Relaxed surfaces of BiAsO4 (I41/amd)

Miller indices refer to the conventional cell with roughly a = 7.2 Å, c = 6.5 Å. A slab's termination, or an adsorbate's site, needn't be the most stable one. Unless it was free, the lattice is the bulk crystal's, which may come from another functional.

A (100) slab (6 As, 6 Bi and 24 O atoms), relaxed in r2SCAN:
36
Lattice="6.4543 0 0 0 7.2755 0 0 0 24.3241" pbc="T T F"
O 0.287 1.819 7.251
O 6.168 5.457 7.251
As 5.619 1.819 8.491
As 0.835 5.457 8.491
O 4.561 0.507 8.56
Bi 2.196 1.819 8.57
O 4.561 3.13 8.56
O 1.894 4.145 8.56
Bi 4.258 5.457 8.57
O 1.894 6.768 8.56
O 0.307 1.819 9.818
O 6.147 5.457 9.818
O 2.885 1.819 10.871
O 3.57 5.457 10.871
O 5.088 0.524 12.162
Bi 0.8 1.819 12.162
As 3.996 1.819 12.162
O 5.088 3.114 12.162
O 1.366 4.162 12.162
As 2.458 5.457 12.162
Bi 5.654 5.457 12.162
O 1.366 6.751 12.162
O 2.885 1.819 13.453
O 3.57 5.457 13.453
O 0.307 1.819 14.506
O 6.147 5.457 14.506
O 4.561 0.507 15.764
Bi 2.196 1.819 15.754
As 5.619 1.819 15.833
O 4.561 3.13 15.764
O 1.894 4.145 15.764
As 0.835 5.457 15.833
Bi 4.258 5.457 15.754
O 1.894 6.768 15.764
O 0.287 1.819 17.073
O 6.168 5.457 17.073

A (301) slab (10 As, 10 Bi and 40 O atoms), relaxed in r2SCAN:
60
Lattice="7.2755 0 0 -3.6377 10.3423 0 0 0 26.1658" pbc="T T F"
O 1.819 5.408 7.242
O 5.457 4.926 7.453
Bi 1.819 7.576 7.831
O -0.444 7.356 7.937
O 4.081 7.356 7.937
As -1.819 6.448 8.201
As 1.819 4.773 8.8
O 0.508 3.806 9.213
O 3.13 3.806 9.213
Bi 5.457 3.617 9.285
O -1.819 9.686 9.531
O 1.819 6.315 9.629
O 1.819 9.077 9.688
O -1.819 5.768 9.852
O 4.135 1.227 10.071
O 6.779 1.227 10.071
Bi 1.819 1.604 10.094
As 5.457 0.262 10.46
As -1.819 9.098 11.09
O -0.524 8.104 11.545
O 4.162 8.104 11.545
Bi 1.819 7.645 11.716
O 5.457 3.674 11.753
O 1.819 0.284 11.919
O 1.819 3.075 11.982
O 1.819 10.049 12.082
Bi -1.819 6.078 12.209
O 0.525 5.584 12.417
O 3.113 5.584 12.417
As 1.819 4.567 12.809
As 5.457 3.11 13.357
O -0.525 2.093 13.749
O 4.163 2.093 13.749
Bi 1.819 1.599 13.957
O 1.819 7.97 14.084
O 5.457 4.602 14.184
O -1.819 7.393 14.247
O 1.819 4.003 14.413
Bi 5.457 0.032 14.45
O -3.114 9.916 14.621
O -0.524 9.916 14.621
As -1.819 8.921 15.076
As 1.819 7.416 15.706
Bi -1.819 6.073 16.072
O 0.497 6.45 16.094
O 3.141 6.45 16.094
O 1.819 1.909 16.314
O 5.457 1.362 16.537
O 1.819 8.943 16.478
O -1.819 8.334 16.635
Bi 1.819 4.06 16.881
O -0.508 3.871 16.953
O 4.145 3.871 16.953
As 5.457 2.904 17.366
As 1.819 1.229 17.965
O 0.444 0.322 18.229
O 3.194 0.322 18.229
Bi 5.457 0.101 18.335
O 1.819 2.751 18.713
O 5.457 2.269 18.923

A (101) slab (6 As, 6 Bi and 24 O atoms), relaxed in r2SCAN:
36
Lattice="6.0729 0 0 -1.7149 5.8258 0 0 0 27.7376" pbc="T T F"
Bi 1.668 1.023 7.479
O 3.28 2.645 7.599
O -1.146 4.845 7.599
O 1.722 5.526 7.99
As 4.586 3.384 8.34
O -0.097 2.344 8.398
O 1.875 0.869 9.641
As 1.557 5.649 9.654
O 4.385 3.534 10.05
O 4.568 0.475 10.511
O 1.299 4.223 10.511
Bi 0.112 2.188 10.82
Bi 3.258 4.377 12.09
O 0.571 0.217 12.442
O 2.132 2.304 12.442
O 5.138 2.971 12.805
As 1.916 0.838 13.248
O 1.565 5.644 13.245
As 4.944 3.116 14.49
O 3.58 4.137 14.493
O 1.722 0.983 14.933
O 4.727 1.651 15.296
O 0.216 3.738 15.296
Bi 1.886 5.403 15.647
Bi 0.675 1.767 16.918
O 2.292 3.48 17.226
O 3.846 5.557 17.226
O 2.474 0.421 17.688
O 4.985 3.085 18.096
As 3.587 4.131 18.084
O 0.883 1.611 19.34
As 2.273 0.571 19.398
O 3.423 4.254 19.748
O 3.579 1.31 20.139
O 0.218 4.935 20.139
Bi 5.191 2.931 20.259

A (310) slab (10 As, 10 Bi and 40 O atoms), relaxed in r2SCAN:
60
Lattice="6.4543 0 0 -3.2271 11.5035 0 0 0 27.269" pbc="T T F"
O 2.799 10.486 7.325
O 1.821 0.632 8.137
O 3.405 7.131 8.419
As -2.508 10.944 8.45
Bi 0.775 10.821 8.617
O -1.417 9.681 8.965
O 1.178 8.728 9.289
O 2.922 3.64 9.487
As 2.306 7.491 9.617
Bi -1.123 7.517 9.694
O 2.782 11.33 9.728
O 1.267 6.258 10.097
O -1.365 5.28 10.385
O 3.522 0.083 10.703
Bi 1.008 4.047 10.744
As 4.049 3.989 10.672
O 3.435 7.918 10.871
O 5.125 2.75 11.061
O 1.319 1.772 11.434
As 2.386 0.542 11.895
Bi 5.622 0.607 11.877
O 2.912 4.355 11.95
O -0.389 8.26 11.864
O -1.952 10.823 12.273
O 1.832 9.862 12.694
O 0.376 4.719 12.953
O 3.447 0.98 13.121
As 0.731 8.64 13.094
Bi 3.978 8.668 13.108
O 1.809 7.402 13.506
O 4.645 6.402 13.763
O -0.22 1.32 14.148
Bi 2.476 5.137 14.161
As -0.731 5.164 14.175
O -0.376 9.085 14.316
O 4.622 3.942 14.575
O 1.952 2.981 14.996
O 3.543 9.449 15.319
Bi 4.06 1.694 15.392
As 0.841 1.759 15.374
O 0.389 5.544 15.405
O 1.908 0.528 15.835
O 1.329 11.054 16.208
O 3.019 5.886 16.398
Bi -1.008 9.757 16.525
O -0.295 2.218 16.566
As 2.406 9.816 16.597
O 1.365 8.524 16.884
O -1.267 7.546 17.172
O 3.672 2.474 17.541
Bi 1.123 6.287 17.575
As 4.148 6.313 17.652
O 3.532 10.164 17.782
O -1.178 5.076 17.98
O 1.417 4.123 18.304
Bi -0.775 2.983 18.652
As 2.508 2.86 18.819
O 3.049 6.673 18.85
O 1.406 1.668 19.132
O 3.655 3.318 19.944
